Relaxed structures from a DFT study of gaseous BHEt2; name: diethylborane

They can include metastable forms and fragments. An ion may have rearranged or come apart. Learned potentials proposed many of the starting structures.

The neutral form of BHEt2 (1 B, 4 C and 11 H atoms, singlet), relaxed in ωB97X-D3(BJ):
16
pbc="F F F"
B 0.655 0.422 0.394
H 1.71 0.988 0.56
C -1.621 -0.455 1.455
C -0.279 0.257 1.644
H -2.256 0.072 0.725
H -2.19 -0.523 2.396
H -1.483 -1.482 1.08
H 0.325 -0.25 2.423
H -0.429 1.269 2.071
C 1.278 0.135 -2.161
C 0.281 -0.123 -1.029
H 1.437 1.215 -2.31
H 0.941 -0.288 -3.121
H 2.262 -0.305 -1.929
H -0.721 0.276 -1.285
H 0.09 -1.209 -0.912

The cation of BHEt2 (1 B, 4 C and 11 H atoms, charge +1, doublet), relaxed in ωB97X-D3(BJ):
16
pbc="F F F"
B 0.993 -0.007 0.529
H 2.125 0.258 0.754
C -1.715 -0.124 1.177
C -0.264 0.194 1.449
H -2.091 0.424 0.3
H -2.329 0.182 2.039
H -1.871 -1.203 1.034
H 0.151 -0.353 2.329
H -0.077 1.285 1.605
C 0.896 0.442 -1.898
C 0.521 -0.655 -0.922
H 0.179 1.276 -1.893
H 0.837 -0.027 -2.902
H 1.92 0.821 -1.769
H -0.511 -1.011 -0.99
H 1.239 -1.502 -0.841
